Crystal record: LaZnAs (P63/mmc)

This crystal was derived from LaAgAs (P63/mmc; itself a constructed crystal) by replacing Ag by Zn.

r2SCAN: meta-GGA DFT (our DFT code), gave the structure
HSE06: hybrid DFT (our DFT code), relaxed for itself
PBEsol: plane-wave DFT (our DFT code), relaxed for itself
PET-MAD-S 1.6: machine-learned potential, relaxed for itself

Computing times, on virtual CPUs of a shared AMD EPYC server
Method | k-points | One run
r2SCAN (our DFT code) | 10×10×5 | 29 s on 1 CPU
PBEsol (our DFT code) | 10×10×5 | 21 s on 1 CPU
r2SCAN+D3(BJ) (VASP) | 10×10×5 | not given
HSE06 (our DFT code) | 8×8×4 | 33 s on 4 CPUs
HISS (our DFT code) | 8×8×4 | 38 s on 4 CPUs
PET-MAD-S 1.6 | n/a | under 1 s on 1 CPU
One run is the wall time to compute the 6-atom cell from scratch, at fixed geometry with those k-points, plus any analysis of its bands, orbitals and charges, which differs between methods.

HSE06 tends to make a metal's bands too wide and its moments too large, so a GGA is often nearer to measurement. The density of states is a broadened average over interpolated bands, and can be 20% or more from the value at the Fermi level itself.

data_LaZnAs
_symmetry_space_group_name_H-M 'P63/mmc'
_symmetry_Int_Tables_number 194
_cell_length_a 4.215
_cell_length_b 4.215
_cell_length_c 8.779
_cell_angle_alpha 90
_cell_angle_beta 90
_cell_angle_gamma 120
loop_
_atom_site_label
_atom_site_fract_x
_atom_site_fract_y
_atom_site_fract_z
As1 0.6667 0.3333 0.25
Zn1 0.3333 0.6667 0.25
La1 0 0 0

Property | r2SCAN | HSE06 | PBEsol | PET-MAD-S 1.6
Formation energy (eV/atom) | −0.968 | −0.969 | −0.860 | −0.942
Volume per atom (Å³) | 22.51 | 22.51 | 21.67 | 22.63
Bulk modulus (GPa) | n/a | 74 | 79 | 69
Density of states at E_F (states/eV per atom) | 0.31 | 0.14 | 0.31 | n/a
Shear modulus (GPa) | n/a | 48 | 43 | 25
Debye temperature from elasticity (K) | n/a | 310 | 291 | 228
Highest phonon at Γ (cm⁻¹) | 240 | n/a | 246 | 220

It has no band gap in r2SCAN. It has none in HSE06 or HISS either.

At 0 K, r2SCAN finds it unstable, with imaginary vibration at the zone centre (down to 38i cm⁻¹), though PBEsol finds no imaginary vibration at the zone centre.